Relaxed structures: amorphous SiO2/HfO2 with an oxide layer of 75% Te and 25% Al

Each slab has the added oxide between SiO2 below and HfO2 above. Learned potentials melted, quenched and relaxed it. DFT then relaxed only its middle, for up to 12 steps.

A slab (Al2Hf24O111Si24Te6), relaxed in r2SCAN:
167
Lattice="10.5 0 0 0 10.5 0 0 0 30" pbc="T T F"
O 1.223 1.496 5.504
O 0.797 4.043 5.497
O 8.543 4.627 5.473
O 10.306 6.548 5.495
O 5.775 4.204 5.734
O 3.434 2.932 5.788
O 0.224 9.252 5.832
Si 10.056 5 5.977
Si 1.808 2.898 6.113
Si 1.114 0.074 6.285
Si 7.151 4.893 6.297
O 6.842 6.506 6.329
O 2.092 7.518 6.325
O 2.669 10.062 6.338
Si 0.482 7.724 6.377
O 4.549 8.046 6.635
Si 4.738 3.371 6.691
Si 3.081 8.616 6.973
Si 5.918 7.465 7.266
O 5.706 2.26 7.461
O 10.038 4.964 7.608
O 0.391 0.531 7.653
O 7.397 4.171 7.743
O 6.677 8.809 7.747
O 8.363 1.619 7.838
O 1.788 3.089 7.75
O 4.088 4.281 7.887
O 0.072 7.45 7.952
Si 7.131 2.637 8.228
Si 9.507 0.617 8.461
O 2.691 8.867 8.538
Si 2.647 4.184 8.622
O 1.87 5.605 8.612
Si 0.286 5.98 8.633
O 5.611 6.534 8.558
O 8.942 9.605 8.565
Si 7.537 9.067 9.093
O 3.267 0.839 9.331
O 6.888 2.445 9.787
Si 2.801 9.843 9.8
O 9.727 1.265 9.91
O 7.575 7.69 9.933
O 6.686 10.238 9.888
O 3.156 3.478 10.007
Si 6.341 6.604 10.068
O 10.302 5.926 10.171
Si 3.524 1.964 10.48
O 6.965 5.2 10.599
Si 6.496 1.141 10.683
O 3.941 9.21 10.729
O 1.441 10.047 10.699
O 4.989 1.575 11.125
Si 9.148 1.748 11.331
O 8.865 3.333 11.329
O 5.387 7.15 11.264
O 2.42 1.777 11.639
O 7.714 1.083 11.783
Si 7.82 4.493 11.806
Si 10.464 5.675 11.796
Si 4.24 8.123 11.89
Si 1.369 0.595 11.969
O 0.941 4.477 12.175
O 2.949 7.176 12.184
O 10.374 1.219 12.266
O 8.902 5.584 12.361
O 0.458 7.043 12.589
O 6.829 3.923 12.943
O 4.479 8.951 13.242
Te 2.8 4.134 13.275
O 1.846 10.456 13.334
Si 1.877 7.073 13.412
O 2.205 5.71 14.248
Te 8.687 7.832 14.15
Al 3.146 9.628 14.167
O 9.41 9.665 14.233
O 5.309 2.119 14.346
Si 5.932 3.683 14.299
O 4.627 4.634 14.308
O 2.278 2.868 14.463
O 2.039 8.244 14.53
Te 10.272 0.749 14.957
O 10.065 7.102 15.184
O 7.409 7.595 15.441
O 3.757 0.069 15.504
O 6.832 3.763 15.629
O 8.812 1.239 15.969
Te 4.287 1.79 15.96
O 0.832 10.236 16.161
Hf 0.557 8.284 16.481
Te 3.778 6.332 16.699
O 2.136 7.166 16.938
O 5.83 1.29 17.009
Hf 7.699 2.62 17.066
O 3.017 4.66 17.055
O 5.79 8.838 17.057
O 9.104 8.837 17.121
Al 7.403 8.152 17.196
O 9.391 3.715 17.38
O 8.133 1.229 18.548
O 7.452 6.915 18.464
O 0.685 8.651 18.548
Hf 5.413 10.031 18.511
O 4.066 6.382 18.597
O 3.686 0.917 18.698
O 3.7 8.909 18.67
O 7.099 3.522 18.822
Hf 9.288 9.984 18.84
O 0.471 0.738 18.853
Te 9.084 4.915 18.865
O 0.456 5.694 18.908
O 7.361 9.411 18.961
Hf 2.585 4.861 19.083
Hf 2.155 10.014 19.252
O 1.845 3.159 19.718
O 4.237 3.928 19.698
Hf 7.559 2.18 20.219
O 9.391 3.456 20.175
Hf 3.854 2.162 20.273
Hf 0.429 7.353 20.303
Hf 4.054 7.578 20.32
Hf 7.316 7.709 20.283
Hf 0.367 2.04 20.36
O 9.339 8.668 20.352
O 5.538 8.915 20.375
O 5.73 1.294 20.551
O 2.302 6.106 20.712
O 2.127 8.644 20.684
O 2.168 0.891 20.843
O 9.15 0.897 20.813
O 9.175 6.225 20.802
O 5.724 6.415 20.829
O 0.441 2.131 22.437
O 3.947 2.128 22.432
O 7.452 2.128 22.432
O 0.451 7.384 22.446
O 3.957 7.383 22.437
O 7.451 7.381 22.441
O 0.448 4.857 22.635
O 3.951 4.855 22.623
O 7.451 4.853 22.632
O 0.446 10.103 22.638
O 3.947 10.103 22.631
O 7.451 10.1 22.633
Hf 2.197 0.72 22.92
Hf 5.699 0.717 22.914
Hf 9.197 0.72 22.921
Hf 2.202 5.973 22.921
Hf 5.701 5.972 22.92
Hf 9.198 5.973 22.927
Hf 0.447 3.385 24.021
Hf 3.949 3.385 24.014
Hf 7.448 3.38 24.018
Hf 0.448 8.636 24.031
Hf 3.95 8.634 24.024
Hf 7.449 8.633 24.027
O 2.197 2.093 24.388
O 5.7 2.089 24.383
O 9.195 2.09 24.394
O 2.202 4.533 24.443
O 5.696 4.531 24.444
O 2.207 7.342 24.396
O 5.7 7.339 24.397
O 9.198 7.341 24.403
O 5.698 9.782 24.447
O 9.197 4.532 24.451
O 2.198 9.785 24.451
O 9.197 9.784 24.455

A slab (Al2Hf24O111Si24Te6), relaxed in r2SCAN:
167
Lattice="10.5 0 0 0 10.5 0 0 0 30" pbc="T T F"
O 4.267 8.167 5.441
O 5.078 5.465 5.495
O 4.216 2.88 5.57
O 3.462 0.288 5.684
O 9.48 2.924 5.882
O 6.843 3.628 5.934
O 1.594 2.156 5.964
Si 5.203 6.975 6.12
O 1.657 8.867 6.08
Si 3.172 1.799 6.241
Si 5.261 3.991 6.195
O 6.788 7.422 6.223
Si 3.259 9.254 6.192
O 10.28 0.239 6.317
O 8.656 5.58 6.404
Si 0.085 1.847 6.513
Si 8.335 3.964 6.508
O 9.494 8.159 6.453
Si 0.212 9.227 6.804
Si 8.275 7.118 6.885
O 4.516 6.729 7.56
O 4.916 3.97 7.807
O 3.715 9.208 7.762
O 3.427 1.845 7.852
O 0.013 2.103 8.114
O 8.313 3.641 8.089
O 0.502 9.185 8.422
O 8.092 7.309 8.505
Si 3.869 7.798 8.56
Si 4.4 2.756 8.78
Si 9.313 2.744 8.982
O 2.362 7.375 8.988
O 5.733 1.923 9.175
O 8.341 1.404 9.254
O 10.284 6.688 9.749
Si 8.845 7.506 9.918
O 4.75 8.067 9.868
Si 6.901 1.151 9.979
Si 0.254 9.558 9.972
O 3.674 3.355 10.067
O 6.262 10.168 10.14
Si 1.322 7.046 10.178
O 9.214 9.084 10.227
O 9.872 3.455 10.319
O 0.94 0.421 10.511
Si 5.007 9.366 10.807
O 1.141 8.504 10.886
O 3.589 10.204 10.915
O 7.833 7.005 11.101
O 1.899 6.061 11.291
O 7.354 1.619 11.479
Si 2.246 0.385 11.551
Si 3.737 2.999 11.652
O 6.982 4.517 11.689
O 2.591 1.903 11.911
Si 9.948 3.868 11.906
O 5.139 2.424 12.118
O 9.456 5.403 12.118
Si 7.897 5.806 12.197
O 5.437 8.786 12.227
O 0.943 3.948 12.506
O 3.482 4.357 12.478
Si 2.07 5.106 12.591
Te 6.939 2.905 12.774
O 8.992 2.947 12.799
O 1.71 10.273 12.971
O 9.704 8.93 13.267
Te 1.03 8.562 13.528
O 7.463 6.064 13.733
O 7.064 10.31 13.824
O 2.095 6 13.934
Te 8.921 0.206 14.132
Te 5.916 8.693 14.108
O 4.294 9.419 14.537
O 8.332 1.852 15.182
O 1.142 8.87 15.333
Si 7.529 5.834 15.39
Si 2.643 6.008 15.499
O 8.536 4.528 15.581
O 3.379 4.59 15.719
O 9.048 9.823 15.733
O 3.602 7.216 15.919
O 6.109 5.41 15.999
O 8.107 7.162 16.047
O 3.073 0.306 16.098
O 6.073 9.005 16.283
O 1.241 6.123 16.356
Te 8.473 2.98 16.672
Hf 4.007 9.102 16.693
O 6.574 2.86 16.824
O 0.627 0.624 17.003
Te 2.232 1.669 17.013
Hf 4.813 4.276 17.041
Al 0.754 9.366 16.99
Hf 7.904 8.859 17.108
O 4.314 2.349 17.247
Al 5.887 1.403 17.697
Si 1.057 5.607 17.867
O 9.889 8.654 17.875
O 2.261 8.828 17.851
O 7.448 0.407 17.96
O 4.794 0.034 18.106
O 10.266 4.672 18.054
O 2.388 4.73 18.21
O 2.43 1.119 18.907
O 7.815 4.348 18.854
O 7.662 7.944 18.944
O 0.954 6.763 19.05
O 4.505 7.915 18.984
O 4.78 4.406 19.06
O 9.777 1.07 19.446
O 6.088 1.989 19.497
Hf 2.593 7.999 19.743
Hf 9.707 8.013 19.775
Hf 9.629 4.237 19.9
Hf 4.457 0.691 19.966
Hf 7.819 0.766 19.982
Hf 2.797 4.249 20.091
O 0.924 3.215 20.186
Hf 6.449 4.157 20.203
Hf 6.106 7.927 20.193
O 0.829 9.269 20.173
Hf 0.95 0.842 20.268
O 6.069 9.999 20.441
O 9.287 6.102 20.603
O 3.699 2.543 20.707
O 8.389 2.744 20.709
O 6.168 6.034 20.651
O 3.135 6.149 20.653
O 8.714 9.543 20.698
O 3.35 9.681 20.688
O 2.084 0.87 22.271
O 7.334 0.867 22.272
O 2.084 4.368 22.273
O 7.332 4.369 22.273
O 2.084 7.869 22.271
O 7.335 7.865 22.271
O 4.612 0.869 22.472
O 9.864 0.866 22.471
O 4.612 4.372 22.472
O 9.862 4.363 22.472
O 4.613 7.87 22.47
O 9.863 7.867 22.469
Hf 3.502 2.62 22.756
Hf 8.751 2.615 22.757
Hf 3.501 6.121 22.757
Hf 8.752 6.116 22.756
Hf 3.502 9.618 22.756
Hf 8.752 9.617 22.756
Hf 0.84 0.864 23.859
Hf 6.087 0.867 23.859
Hf 0.838 4.364 23.859
Hf 6.087 4.369 23.86
Hf 0.837 7.865 23.858
Hf 6.089 7.867 23.858
O 2.135 2.616 24.229
O 7.382 2.617 24.228
O 2.136 6.119 24.23
O 7.386 6.12 24.231
O 2.135 9.617 24.229
O 7.384 9.62 24.228
O 4.941 2.621 24.284
O 10.194 2.614 24.284
O 4.944 6.121 24.283
O 10.195 6.115 24.281
O 4.944 9.617 24.283
O 10.194 9.615 24.283

A slab (Al2Hf24O111Si24Te6), relaxed in r2SCAN:
167
Lattice="10.5 0 0 0 10.5 0 0 0 30" pbc="T T F"
O 6.141 0.869 5.376
O 4.824 8.987 5.497
O 6.362 3.542 5.602
O 5.346 5.989 5.554
O 8.602 1.873 5.663
O 3.577 0.885 5.996
Si 7.016 2.098 6.003
Si 4.957 0.007 6.104
O 0.947 1.643 6.137
O 10.083 3.88 6.125
O 1.465 5.712 6.23
O 9.335 6.486 6.187
Si 5.143 7.518 6.164
Si 9.977 2.309 6.471
Si 5.979 4.816 6.532
O 6.708 7.78 6.644
Si 10.425 5.354 6.682
Si 2.174 0.802 6.817
O 1.809 9.721 6.788
O 3.753 7.246 7.027
Si 7.979 6.825 7.062
O 7.331 5.355 7.251
Si 2.366 6.455 7.381
O 6.782 2.084 7.615
O 5.356 10.391 7.701
O 5.014 4.557 7.813
O 1.222 7.476 7.926
O 9.706 1.882 8.018
Si 1.21 9.049 8.136
O 10.347 5.186 8.297
O 2.41 1.189 8.413
O 8.545 7.534 8.382
O 10.334 9.829 8.411
Si 6.513 0.741 8.472
O 2.702 5.34 8.508
O 7.905 10.429 8.491
Si 9.359 0.531 8.852
Si 4.13 4.897 9.129
O 2.109 9.389 9.47
Si 2.4 0.444 9.858
Si 10.275 5.174 9.899
O 4.81 6.203 9.87
O 6.148 0.842 10.037
Si 8.627 7.42 9.969
O 4.104 3.711 10.218
O 10.036 6.716 10.304
O 9.25 1.091 10.35
O 7.394 6.515 10.465
O 9.069 4.25 10.577
O 3.717 0.564 10.731
O 8.716 8.848 10.7
O 1.283 1.091 10.835
O 0.839 4.621 11.062
Si 5.914 6.325 11.067
Si 5.19 0.781 11.334
Si 10.332 1.168 11.522
Si 4.714 3.689 11.758
Si 10.003 4.077 11.936
O 5.79 4.914 11.874
O 5.382 2.232 12.024
O 5.686 7.639 11.977
Si 9.049 9.075 12.276
O 10.147 2.526 12.393
O 10.081 10.329 12.403
O 5.326 10.14 12.491
O 3.566 3.851 12.844
O 9.619 7.705 12.885
Si 6.14 8.8 13.043
O 7.656 9.425 12.961
O 9.564 5.053 13.158
Te 2.129 10.092 13.889
O 2.252 1.443 14.021
Si 9.523 6.497 13.98
Al 2.934 3.025 14.235
Te 2.154 5.988 14.237
O 6.018 8.212 14.51
O 1.676 4.217 14.603
O 0.498 9.727 14.746
O 0.446 6.606 14.789
O 8.359 6.689 15.044
O 3.293 9.548 15.207
O 6.779 2.724 15.409
O 4.042 3.124 15.566
Te 6.918 0.774 15.654
O 3.043 6.541 15.747
O 5.824 5.268 15.916
Hf 6.665 7.042 16.202
O 8.478 0.814 16.61
Te 5.497 3.55 16.595
Te 10.446 9.566 16.708
O 5.47 0.824 16.844
Te 10.293 3.464 16.826
O 1.147 0.498 16.95
Hf 3.377 8.322 16.879
O 5.303 8.192 16.985
O 1.297 8.348 17.136
O 0.922 4.899 17.163
O 8.764 4.348 17.43
O 7.302 6.871 18.194
O 0.164 2.442 18.426
O 3.413 9.739 18.431
O 3.192 7.11 18.562
O 6.964 9.636 18.742
O 3.456 1.727 18.753
Hf 1.513 5.979 18.828
O 10.189 7.217 18.795
O 10.045 10.167 18.825
Hf 5.238 0.34 18.93
Hf 1.751 0.591 18.908
O 7.006 1.557 18.884
Hf 8.765 5.758 19.067
Al 8.311 0.216 19.392
O 2.54 4.476 19.512
O 5.268 3.984 19.795
O 0.04 4.898 19.784
Hf 3.558 3.064 20.249
O 8.323 4.09 20.174
Hf 6.78 8.136 20.163
Hf 3.425 8.222 20.245
Hf 6.771 2.887 20.313
Hf 10.2 3.043 20.323
Hf 10.34 8.536 20.305
O 1.641 9.561 20.265
O 5.082 9.431 20.367
O 1.5 1.864 20.622
O 8.502 9.37 20.63
O 5.125 1.544 20.746
O 8.738 1.559 20.677
O 8.402 6.828 20.739
O 1.597 7.024 20.698
O 5.088 6.987 20.724
O 3.323 2.825 22.377
O 6.831 2.822 22.376
O 10.329 2.823 22.379
O 3.323 8.075 22.374
O 6.831 8.073 22.372
O 10.328 8.072 22.374
O 3.331 0.3 22.568
O 6.832 0.298 22.57
O 10.332 0.296 22.569
O 3.33 5.548 22.569
O 6.833 5.546 22.564
O 10.334 5.545 22.57
Hf 1.581 1.417 22.862
Hf 5.082 1.415 22.86
Hf 8.583 1.414 22.862
Hf 1.581 6.666 22.86
Hf 5.083 6.664 22.855
Hf 8.583 6.663 22.857
Hf 3.331 4.082 23.96
Hf 6.833 4.081 23.957
Hf 10.332 4.079 23.963
Hf 3.33 9.331 23.958
Hf 6.832 9.327 23.957
Hf 10.331 9.328 23.959
O 1.58 2.789 24.334
O 5.08 2.79 24.328
O 8.582 2.787 24.332
O 1.579 8.039 24.33
O 5.081 8.038 24.323
O 8.581 8.036 24.326
O 1.584 5.232 24.39
O 5.084 5.23 24.384
O 8.58 5.23 24.386
O 1.582 10.481 24.388
O 5.081 10.479 24.387
O 8.582 10.477 24.388

A slab (Al2Hf24O111Si24Te6), relaxed in r2SCAN:
167
Lattice="10.5 0 0 0 10.5 0 0 0 30" pbc="T T F"
O 1.266 4.502 5.407
O 0.423 7.21 5.515
O 9.204 5.132 5.584
O 2.024 1.841 5.732
O 6.231 4.824 5.771
O 7.524 7.031 5.84
O 1.295 9.807 5.8
O 6.347 9.361 5.921
Si 0.225 5.643 5.971
O 9.134 9.117 5.955
O 3.734 3.728 6.116
Si 2.143 3.384 6.236
Si 7.704 5.474 6.178
Si 0.193 8.676 6.24
O 3.873 10.435 6.324
Si 7.675 8.526 6.402
Si 2.305 0.413 6.466
Si 4.957 4.532 6.8
Si 5.14 9.681 6.997
O 4.251 5.845 7.438
O 0.579 5.734 7.565
O 7.866 5.01 7.727
O 4.654 8.32 7.736
O 1.551 3.405 7.777
O 0.396 8.59 7.832
O 2.048 0.667 8.049
O 5.615 3.677 8.017
O 7.579 8.41 8.027
O 5.914 10.472 8.198
O 7.849 2.363 8.466
Si 7.139 3.821 8.546
Si 4.088 7.032 8.526
Si 1.022 4.642 8.689
O 2.556 7.418 8.876
Si 7.001 9.549 9.022
Si 1.189 8.236 9.18
O 8.284 10.491 9.323
O 10.437 1.411 9.368
Si 1.372 0.655 9.504
Si 8.799 1.504 9.52
O 10.168 4.667 9.613
O 2.145 4.609 9.886
O 4.655 6.687 9.992
O 0.207 7.284 10.017
O 1.338 9.616 10.002
O 7.012 4.285 10.08
Te 4.209 2.151 10.195
O 6.373 9.085 10.434
O 2.468 1.356 10.511
Si 10.104 5.948 10.671
O 5.614 1.05 10.917
O 8.517 2.113 10.978
O 8.572 6.204 11.04
Si 7.396 5.135 11.425
Si 1.957 4.633 11.556
Si 4.561 6.327 11.598
Si 6.343 10.23 11.605
O 3.442 5.163 11.927
O 0.665 5.573 11.856
O 6.045 5.845 11.906
O 7.867 10.463 12.103
O 1.673 3.235 12.329
Si 8.665 1.368 12.432
O 7.932 4.293 12.637
O 10.28 1.274 12.661
O 4.188 7.475 12.664
O 5.417 9.912 12.862
Si 0.813 2.3 13.423
O 7.889 1.929 13.708
Al 7.32 3.546 14.056
O 7.216 8.3 14.225
O 1.918 1.48 14.283
O 10.411 3.273 14.331
Si 4.152 7.282 14.312
Te 3.996 2.65 14.37
O 5.627 3.593 14.412
Te 6.115 9.712 14.675
O 5.26 6.218 14.784
O 2.677 6.884 14.799
O 4.51 8.738 15.034
O 3.116 3.962 15.322
O 7.821 4.484 15.503
Te 8.753 8.023 15.828
O 10.304 0.114 15.913
O 4.559 1.532 15.868
Hf 9.685 3.984 15.987
Te 1.646 0.205 16.246
O 0.383 5.448 16.206
Hf 2.358 5.633 16.332
O 7.948 9.673 16.279
O 7.242 1.604 16.402
Hf 5.95 5.453 16.484
O 7.333 7.047 16.694
Al 8.755 0.743 16.793
Si 5.807 1.946 16.977
O 1.677 1.967 16.982
O 9.63 2.404 17.142
O 5.551 3.535 17.239
O 4.184 6.207 17.215
O 9.501 7.95 17.59
O 1.895 6.951 17.819
O 2.334 4.345 18.144
O 1.495 10.208 18.146
O 5.46 1.082 18.314
O 9.158 0.383 18.5
Te 3.355 2.853 18.517
O 9.227 5.623 18.637
O 6.223 5.883 18.551
Hf 0.293 1.634 18.717
Hf 7.794 7.168 18.878
Hf 3.584 7.205 19.012
Hf 0.331 7.008 19.112
O 4.205 9.065 19.21
O 7.071 8.972 19.452
O 2.206 1.826 19.579
O 10.311 3.025 19.907
O 4.354 3.464 19.936
O 1.919 8.104 20.002
O 9.414 8.091 20.023
Hf 5.672 10.395 19.964
O 7.388 3.572 20.113
Hf 2.318 10.055 20.14
Hf 9.145 4.493 20.321
Hf 5.87 4.777 20.253
Hf 8.906 9.971 20.259
O 0.361 0.323 20.535
O 4.197 6.193 20.576
O 0.311 5.852 20.703
O 7.492 6.14 20.721
O 3.972 0.555 20.79
O 7.371 0.692 20.765
O 5.69 4.748 22.369
O 2.186 4.756 22.366
O 9.186 4.752 22.366
O 2.181 10.002 22.365
O 5.688 9.999 22.371
O 9.178 10.002 22.369
O 2.187 2.027 22.567
O 5.687 2.023 22.574
O 9.184 2.027 22.57
O 2.184 7.279 22.551
O 5.683 7.273 22.559
O 9.181 7.276 22.555
Hf 0.433 6.162 22.844
Hf 3.932 6.16 22.849
Hf 7.434 6.157 22.849
Hf 0.433 0.912 22.855
Hf 3.934 0.912 22.861
Hf 7.435 0.91 22.862
Hf 2.183 8.743 23.945
Hf 5.684 8.74 23.949
Hf 9.182 8.741 23.948
Hf 2.187 3.498 23.951
Hf 5.688 3.495 23.956
Hf 9.188 3.498 23.954
O 0.435 4.787 24.317
O 3.934 4.786 24.321
O 7.438 4.785 24.324
O 0.429 10.032 24.32
O 3.929 10.031 24.323
O 7.432 10.029 24.329
O 0.438 2.346 24.383
O 3.936 2.346 24.388
O 7.438 2.344 24.39
O 0.434 7.591 24.371
O 3.931 7.591 24.375
O 7.433 7.589 24.376

A slab (Al2Hf24O111Si24Te6), relaxed in r2SCAN:
167
Lattice="10.5 0 0 0 10.5 0 0 0 30" pbc="T T F"
O 4.432 2.27 5.306
O 1.666 3.479 5.423
O 6.175 0.134 5.591
O 9.395 3.806 5.65
O 7.003 2.709 5.723
Si 5.783 1.675 6.033
Si 3.135 2.977 6.039
O 8.606 9.774 5.974
O 6.801 7.912 6.248
O 7.207 5.324 6.266
O 0.163 8.031 6.297
Si 0.353 3.848 6.374
Si 7.929 3.869 6.376
Si 7.053 9.508 6.417
O 0.58 0.2 6.531
O 3.737 4.37 6.604
Si 10.016 9.482 6.714
O 2.503 6.864 6.75
O 2.725 1.775 7.044
O 0.433 5.36 6.991
Si 6.63 6.561 7.153
Si 0.928 6.899 7.204
Si 3.577 5.791 7.349
O 5.041 6.431 7.441
Si 1.262 1.297 7.534
O 0.365 2.667 7.521
O 5.627 1.62 7.667
O 8.175 3.65 7.963
O 6.676 9.743 7.99
O 9.646 9.429 8.282
O 7.392 6.573 8.597
Si 6.426 0.661 8.725
O 2.892 5.455 8.781
O 0.65 7.372 8.759
O 1.536 0.612 8.962
O 7.923 1.244 8.988
Si 8.006 2.819 9.33
Si 10.283 8.555 9.49
O 5.502 0.373 9.969
O 6.604 3.233 10.022
Si 8.123 6.636 10.05
Si 3.056 5.118 10.348
O 9.235 5.447 10.274
O 8.988 7.979 10.266
O 4.611 4.734 10.366
Si 1.555 0.256 10.521
O 9.083 2.967 10.518
O 0.664 9.399 10.569
O 2.331 3.766 10.935
O 3.093 0.094 11.007
Si 5.459 3.595 11.074
Si 4.582 0.661 11.236
O 2.703 6.416 11.248
O 7.021 6.527 11.248
O 0.963 1.498 11.367
Si 9.371 4.281 11.415
O 4.634 2.272 11.527
Si 1.481 2.885 12.021
O 0.211 3.89 12.232
O 5.997 4.339 12.404
O 5.29 10.384 12.435
O 8.443 4.847 12.626
Si 6.998 5.607 12.592
Si 2.765 6.833 12.835
O 2.02 8.271 13.113
O 2.198 2.474 13.444
O 4.253 6.768 13.402
O 1.849 5.697 13.589
O 0.045 10.048 13.886
O 8.805 2.175 13.966
O 6.748 6.419 13.968
Si 5.263 10.466 14.047
Te 8.445 0.376 14.237
O 3.724 0.399 14.41
Te 0.161 5.546 14.509
O 5.75 9.001 14.53
O 6.485 0.869 14.586
Te 4.655 3.963 14.737
O 10.369 7.447 14.715
Si 2.663 1.614 14.812
Te 1.162 8.908 14.765
O 6.371 3.409 14.909
Te 5.473 7.271 15.178
O 1.498 1.072 15.742
O 3.66 2.618 15.656
Hf 8.16 2.967 15.915
O 8.463 4.901 15.869
O 8.823 0.698 16.05
O 1.135 5.169 15.998
O 4.791 5.064 16.256
O 6.938 7.375 16.445
O 10.084 2.944 16.976
Al 8.086 6.152 17.02
O 0.272 9.389 17.239
Hf 0.095 0.963 17.371
O 7.117 2.683 17.527
O 9.745 6.454 17.472
O 2.529 4.264 17.857
Hf 0.434 4.707 17.915
Al 4.195 4.828 17.888
O 5.197 9.196 18.527
Hf 10.346 8.037 18.622
O 7.54 6.088 18.685
O 9.062 0.961 18.831
O 1.542 1.221 18.8
O 4.882 6.152 18.866
O 1.271 6.563 18.856
O 4.674 3.535 19.024
Hf 6.44 7.752 19.219
O 8.391 8.572 19.203
Hf 7.806 2.621 19.329
O 9.155 4.125 19.255
Hf 2.754 2.903 19.518
O 1.036 3.964 19.764
Te 4.935 10.264 20.134
O 0.153 9.225 20.228
Hf 8.36 5.473 20.517
O 3.258 9.456 20.457
Hf 8.701 10.328 20.535
Hf 1.543 0.134 20.623
O 6.88 4.032 20.598
Hf 5.007 5.058 20.623
O 7.244 1.274 20.746
Hf 1.689 5.697 20.658
O 6.422 9.201 20.761
O 3.015 1.547 21.017
O 3.201 4.21 20.956
O 10.167 6.41 20.983
O 6.635 6.61 20.994
O 10.253 1.128 21.124
O 3.377 6.644 21.102
O 1.506 0.145 22.693
O 5.008 0.149 22.693
O 8.514 0.145 22.694
O 1.505 5.395 22.694
O 5.004 5.398 22.692
O 8.514 5.396 22.694
O 1.506 2.673 22.889
O 5.003 2.676 22.886
O 8.503 2.674 22.891
O 1.502 7.923 22.893
O 5.002 7.925 22.89
O 8.5 7.922 22.892
Hf 3.254 1.562 23.177
Hf 6.752 1.563 23.178
Hf 10.255 1.56 23.177
Hf 3.251 6.813 23.178
Hf 6.751 6.812 23.18
Hf 10.252 6.81 23.18
Hf 1.506 4.147 24.278
Hf 5.003 4.148 24.277
Hf 8.507 4.147 24.278
Hf 1.503 9.398 24.279
Hf 5.003 9.398 24.278
Hf 8.503 9.396 24.279
O 3.253 0.193 24.649
O 6.755 0.192 24.648
O 6.754 5.441 24.649
O 10.255 0.19 24.651
O 3.255 3.001 24.703
O 6.751 3.002 24.702
O 10.255 3.001 24.701
O 3.253 5.443 24.651
O 10.256 5.441 24.653
O 3.254 8.252 24.704
O 6.749 8.251 24.706
O 10.251 8.25 24.703
